Relaxed surfaces of Sb2Ge2Te5 (P-3m1)

Miller indices refer to the conventional cell with roughly a = 4.2 Å, c = 16.6 Å. A slab's termination, or an adsorbate's site, needn't be the most stable one. Unless it was free, the lattice is the bulk crystal's, which may come from another functional.

A (0001) slab (2 Ge, 2 Sb and 5 Te atoms), relaxed in r2SCAN+rVV10:
9
Lattice="4.2458 0 0 -2.1229 3.677 0 0 0 28.4864" pbc="T T F"
Te 2.123 1.226 7.145
Sb 0 0 8.837
Te 0 2.451 10.871
Ge 2.123 1.226 12.525
Te 0 0 14.243
Ge 0 2.451 15.962
Te 2.123 1.226 17.616
Sb 0 0 19.65
Te 0 2.451 21.341
